Relaxed structures: amorphous Co60Hf19Nb16Si5

A learned potential made each cell by melting and quenching, and DFT then relaxed it at 0 K.

A cell of the glass, with its volume free (Co60Hf19Nb16Si5), relaxed in r2SCAN:
100
Lattice="11.146 0 0 0 11.146 0 0 0 11.146" pbc="T T T"
Co 2.856 4.895 0.013
Co 6.391 10.593 0.023
Nb 3.907 0.297 0.129
Hf 1.033 7.164 0.07
Co 7.684 1.812 0.185
Co 2.699 9.188 0.249
Co 0.887 2.107 0.434
Nb 5.047 3.345 0.352
Co 9.813 6.071 0.485
Co 9.743 3.165 0.718
Nb 4.205 6.829 0.715
Nb 7.423 7.864 0.661
Hf 7.542 4.771 0.962
Co 9.916 0.678 1.451
Co 0.556 4.578 1.49
Co 5.849 1.137 1.628
Nb 10.098 8.844 1.592
Hf 1.299 10.889 1.631
Co 7.855 10.72 1.816
Hf 2.702 2.924 1.929
Co 2.367 8.106 2.204
Hf 5.043 9.38 2.217
Co 4.686 4.942 2.251
Co 2.327 5.726 2.323
Co 6.17 6.78 2.502
Co 0.134 6.768 2.56
Co 3.833 0.637 2.741
Co 9.723 4.66 2.666
Co 8.696 6.698 2.692
Nb 8.195 2.239 2.757
Nb 0.004 2.375 2.826
Co 7.754 8.861 3.104
Co 7.287 4.741 3.443
Hf 5.325 2.893 3.521
Co 0.786 9.161 3.479
Co 4.12 7.075 3.569
Hf 9.991 10.916 3.851
Nb 6.754 0.134 3.952
Co 1.578 0.393 4.082
Co 3.167 9.465 4.114
Co 3.169 4.642 4.156
Co 2.476 2.479 4.431
Co 1.847 7.195 4.442
Co 9.694 3.083 4.609
Hf 10.184 7.851 4.624
Hf 0.645 4.787 4.742
Co 5.249 5.303 4.778
Co 5.501 9.34 4.823
Co 9.146 5.374 4.857
Hf 6.997 7.095 4.92
Hf 4.048 0.6 5.256
Co 8.108 9.468 5.271
Co 6.382 1.825 5.523
Si 8.64 1.44 5.711
Co 7.112 4.08 5.663
Nb 0.294 1.61 5.919
Hf 1.37 9.812 6.042
Nb 3.841 7.72 6.121
Co 4.632 3.353 6.19
Co 3.108 5.375 6.325
Co 9.828 10.547 6.488
Si 2.339 3.125 6.618
Co 10.397 6.152 6.617
Co 1.33 7.12 6.744
Co 8.073 5.745 6.94
Hf 6.831 10.814 6.943
Co 6.294 8.325 6.962
Co 4.136 9.945 6.973
Hf 9.8 3.765 7.278
Hf 8.965 8.147 7.36
Co 1.076 4.772 7.574
Hf 5.607 5.714 7.561
Nb 6.764 2.668 7.812
Co 9.077 1.429 7.969
Co 0.422 11.072 8.124
Hf 3.336 0.986 8.196
Co 0.245 8.608 8.279
Co 1.003 2.241 8.388
Co 4.644 7.96 8.56
Nb 3.792 3.851 8.773
Nb 2.736 6.409 8.85
Co 9.412 10.168 8.754
Co 10.964 6.414 8.914
Nb 2.574 9.284 8.949
Co 5.245 10.451 8.967
Nb 7.029 8.602 9.33
Si 7.554 0.385 9.422
Nb 8.38 5.828 9.429
Co 5.531 1.568 9.803
Si 8.698 3.232 9.758
Co 6.507 3.981 9.765
Co 1.743 0.301 10.115
Hf 10.328 1.092 10.133
Hf 0.452 4.211 10.053
Co 5.762 6.246 10.096
Si 9.668 8.06 10.145
Co 2.931 2.393 10.449
Co 0.141 9.736 10.475
Co 4.873 8.832 10.724
Co 8.784 10.176 10.968

A cell of the glass, with its volume free (Co60Hf19Nb16Si5), relaxed in r2SCAN:
100
Lattice="11.1267 0 0 0 11.1267 0 0 0 11.1267" pbc="T T T"
Co 8.559 1.033 0.174
Hf 2.7 7.549 0.364
Co 2.373 2.436 0.745
Co 9.506 3.641 0.696
Si 9.75 6.016 0.694
Hf 5.788 6.453 0.817
Nb 6.901 3.354 0.99
Nb 1.27 4.755 1.03
Co 0.653 9.334 0.956
Co 3.084 9.858 1.033
Nb 7.291 9.581 1.074
Co 4.471 4.034 1.29
Co 9.628 8.487 1.507
Co 5.189 10.659 1.528
Co 10.196 11.004 1.759
Co 0.415 7.081 1.868
Co 7.923 5.487 2.038
Co 4.764 8.465 2.078
Nb 1.545 0.212 2.219
Si 9.334 1.898 2.317
Co 3.44 5.969 2.344
Co 7.26 0.804 2.396
Hf 4.306 1.678 2.371
Co 0.494 2.549 2.517
Co 7.352 7.759 2.662
Co 2.697 3.698 2.949
Hf 10.139 4.599 3
Nb 2.35 8.272 3.234
Co 0.133 9.276 3.346
Co 3.536 10.333 3.338
Co 7.749 3.098 3.398
Co 9.631 7.171 3.405
Hf 5.572 4.372 3.467
Co 1.382 5.944 3.626
Hf 8.925 9.966 3.718
Hf 6.015 10.118 4.013
Co 10.763 0.828 4.094
Co 2.206 1.431 4.275
Co 5.933 1.71 4.275
Hf 5.023 7.251 4.376
Co 9.639 2.902 4.836
Co 3.477 5.243 4.754
Hf 8.032 5.648 4.815
Co 8.121 0.935 4.87
Hf 1.174 3.719 5.016
Co 7.629 8.176 5.019
Si 3.956 0.291 5.201
Nb 1.426 10.403 5.235
Co 10.718 5.731 5.342
Nb 4.033 2.899 5.424
Nb 10.397 8.124 5.602
Co 3.43 9.042 5.655
Co 5.543 4.946 6.109
Hf 2.05 6.839 6.051
Co 0.266 1.706 6.197
Hf 7.059 2.956 6.24
Co 10.269 10.588 6.317
Co 5.854 0.504 6.395
Si 6.526 6.95 6.596
Co 5.513 9.039 6.572
Nb 7.83 9.921 6.723
Co 9.224 1.514 6.913
Co 8.717 7.118 7.007
Co 2.337 2.031 7.142
Hf 9.726 4.267 7.078
Co 3.463 4.53 7.271
Co 4.342 6.758 7.313
Co 1.18 8.943 7.347
Co 3.469 11.099 7.398
Co 1.143 4.483 7.462
Co 11.032 6.562 7.783
Co 7.361 5.081 7.864
Nb 0.824 0.108 8.227
Nb 4.849 1.99 8.22
Co 7.367 0.868 8.277
Co 11.047 2.456 8.47
Nb 3.487 8.876 8.491
Hf 9.925 8.835 8.577
Co 5.543 10.425 8.565
Co 9.575 0.407 8.965
Nb 2.053 6.271 8.988
Si 9.084 6.271 9.054
Hf 6.703 7.826 9.06
Nb 5.336 4.738 9.236
Hf 8.252 2.924 9.419
Nb 2.278 3.19 9.441
Co 7.737 10.085 9.698
Nb 10.899 4.554 9.84
Co 4.427 6.957 9.753
Co 1.334 9.342 9.899
Hf 3.082 0.345 10.307
Co 0.036 7.318 10.474
Co 4.511 2.623 10.569
Co 7.782 5.208 10.563
Co 5.065 9.214 10.643
Hf 6.124 0.776 10.727
Co 3.336 5.034 10.803
Co 9.819 10.004 10.826
Co 8.446 7.667 10.869
Hf 11.088 1.652 10.981

A cell of the glass, with its volume free (Co60Hf19Nb16Si5), relaxed in r2SCAN:
100
Lattice="11.1323 0 0 0 11.1323 0 0 0 11.1323" pbc="T T T"
Hf 7.918 0.722 0.443
Co 3.153 6.244 0.363
Co 1.943 8.433 0.374
Co 9.076 3.165 0.749
Nb 3.94 3.678 0.689
Hf 6.827 4.927 0.935
Hf 5.073 7.772 0.96
Co 5.525 10.551 1.018
Co 7.425 9.175 1.162
Co 0.788 2.846 1.255
Si 10.619 4.862 1.267
Co 3.009 1.578 1.427
Co 0.899 6.687 1.407
Hf 9.24 7.29 1.387
Co 0.723 0.314 1.793
Co 5.524 1.737 1.813
Hf 3.13 10.205 1.875
Co 9.464 10.15 2.349
Co 7.403 2.807 2.439
Co 4.526 5.448 2.429
Co 2.995 7.658 2.518
Co 8.74 4.857 2.639
Co 6.92 6.838 2.571
Nb 0.429 8.917 2.609
Hf 9.745 1.615 2.668
Nb 1.944 4.894 2.721
Co 7.039 0.021 2.816
Co 5.432 9.247 2.998
Co 4.416 3.11 3.422
Co 10.889 3.813 3.431
Co 10.703 6.289 3.448
Co 4.541 0.474 3.461
Nb 7.777 8.856 3.611
Hf 1.885 1.901 3.744
Nb 6.458 4.687 4.063
Co 1.924 10.3 4.222
Co 10.953 11.076 4.273
Hf 5.007 7.155 4.423
Co 8.599 6.383 4.537
Nb 1.74 7.249 4.533
Nb 6.798 1.726 4.618
Co 8.684 3.424 4.608
Co 3.874 9.348 4.763
Co 8.687 11.007 4.812
Co 3.434 4.775 4.877
Co 6.157 10.356 5.068
Si 10.492 2.068 5.229
Hf 10.269 8.706 5.369
Co 1.094 3.608 5.596
Nb 3.997 0.599 5.802
Co 4.973 3.138 5.833
Nb 10.537 5.182 5.853
Co 7.677 8.355 5.897
Co 1.449 1.029 6.19
Co 6.942 6.277 6.207
Co 3.237 7.372 6.398
Si 2.044 5.487 6.583
Co 8.644 1.691 6.746
Nb 7.697 4.008 6.729
Co 10.453 11.098 6.676
Hf 1.85 9.591 6.819
Co 6.254 1.499 6.97
Nb 2.85 3.019 7.137
Hf 5.102 8.886 7.094
Hf 4.868 5.496 7.221
Co 0.599 7.247 7.154
Hf 7.958 10.319 7.251
Nb 9.104 6.984 7.582
Hf 10.923 2.444 7.88
Co 4.939 0.028 8.158
Co 10.424 9.209 8.165
Co 9.658 4.819 8.268
Co 6.916 7.634 8.258
Co 2.753 0.592 8.363
Co 0.959 4.711 8.4
Co 0.543 0.175 8.809
Nb 5.184 3.014 8.77
Hf 2.669 6.909 8.922
Co 7.122 5.392 8.969
Co 9.329 0.355 9.107
Co 7.012 0.959 9.107
Co 1.268 9.046 9.332
Co 3.219 4.36 9.384
Hf 8.361 3.009 9.472
Co 5.009 7.561 9.49
Co 8.919 8.309 9.774
Nb 3.601 9.59 9.865
Hf 6.601 9.659 9.902
Nb 1.974 2.32 10.044
Hf 11.023 6.785 10.007
Co 10.817 3.846 10.236
Co 5.146 5.407 10.243
Nb 4.638 0.911 10.584
Co 8.963 5.443 10.62
Co 7.142 7.141 10.743
Si 10.561 1.58 10.793
Co 1.805 11.117 10.849
Co 6.315 2.759 10.969
Si 1.572 4.773 11.012
Hf 10.497 9.896 11.045

A cell of the glass, with its volume free (Co60Hf19Nb16Si5), relaxed in r2SCAN:
100
Lattice="11.1343 0 0 0 11.1343 0 0 0 11.1343" pbc="T T T"
Co 8.681 8.25 0.234
Co 7.239 2.181 0.381
Co 7.381 4.548 0.372
Co 2.72 3.399 0.501
Co 4.31 7.473 0.647
Hf 9.787 5.758 1.006
Co 4.551 1.98 1.157
Co 4.507 4.902 1.23
Co 2.072 8.6 1.154
Co 1.059 11.007 1.228
Hf 3.827 10.371 1.312
Hf 2.085 6.045 1.624
Nb 10.866 8.892 1.643
Hf 9.574 0.884 1.675
Hf 6.711 6.549 1.725
Co 6.166 9.094 1.793
Co 2.346 1.529 1.958
Hf 0.491 3.275 2.03
Co 8.761 3.302 2.037
Co 8.506 9.728 2.01
Hf 6.583 0.478 2.206
Nb 6.055 3.403 2.522
Co 8.961 7.323 2.825
Co 3.203 3.689 2.905
Nb 4.334 7.778 3.197
Co 10.039 4.91 3.303
Co 0.276 0.434 3.351
Co 4.167 1.338 3.443
Co 0.25 6.952 3.357
Co 7.699 4.915 3.55
Co 4.933 5.342 3.644
Co 4.795 10.194 3.728
Hf 1.996 9.644 3.802
Co 10.128 9.166 4.019
Si 10.106 2.226 4.107
Co 7.8 2.428 4.102
Hf 7.305 9.063 4.167
Co 8.728 0.114 4.271
Co 2.531 6.353 4.296
Nb 1.942 1.891 4.603
Co 6.567 6.777 4.58
Nb 0.734 4.577 4.817
Nb 6.145 0.927 5.02
Nb 9.025 6.414 5.104
Si 3.436 4.38 5.219
Co 9.209 3.936 5.413
Co 3.486 0.175 5.588
Hf 6.444 4.23 5.707
Nb 10.954 10.991 5.707
Hf 0.445 7.699 5.873
Nb 4.828 9.199 5.94
Co 4.284 2.379 6.04
Co 4.648 6.248 5.998
Co 2.923 7.746 6.072
Co 11.054 2.307 6.242
Co 9.259 9.059 6.218
Co 7.391 10.297 6.48
Co 1.962 9.914 6.566
Hf 8.504 1.813 6.731
Co 10.699 5.192 6.845
Co 1.994 3.439 6.858
Hf 7.05 7.391 7.015
Co 5.402 0.535 7.24
Co 8.453 4.877 7.448
Co 4.122 4.363 7.616
Co 9.671 7.153 7.692
Nb 1.726 1.127 7.821
Co 11.086 9.437 7.881
Co 6.398 2.622 8.037
Hf 1.746 5.719 8.067
Co 2.067 8.311 8.243
Co 5.867 9.468 8.228
Co 3.591 10.611 8.161
Co 10.523 0.503 8.302
Co 4.011 2.049 8.316
Co 6.155 5.198 8.318
Hf 4.41 7.256 8.438
Co 7.26 0.263 8.495
Nb 10.83 3.241 8.47
Hf 8.685 9.398 8.858
Co 2.361 3.304 9.337
Co 10.175 5.372 9.277
Si 8.019 3.757 9.389
Nb 8.856 1.299 9.836
Nb 8.031 6.431 9.792
Hf 10.959 7.596 9.954
Hf 1.462 10.119 9.997
Nb 5.511 0.473 10.125
Co 3.919 9.421 10.086
Hf 5.155 3.499 10.238
Co 3.24 5.385 10.276
Si 2.513 7.523 10.347
Co 3.057 1.116 10.441
Co 5.601 6.072 10.455
Nb 6.204 8.64 10.507
Nb 0.58 1.718 10.65
Si 0.78 4.608 10.651
Co 10.136 10.408 10.798
Co 9.696 3.402 11.013
Co 7.648 10.63 11.129
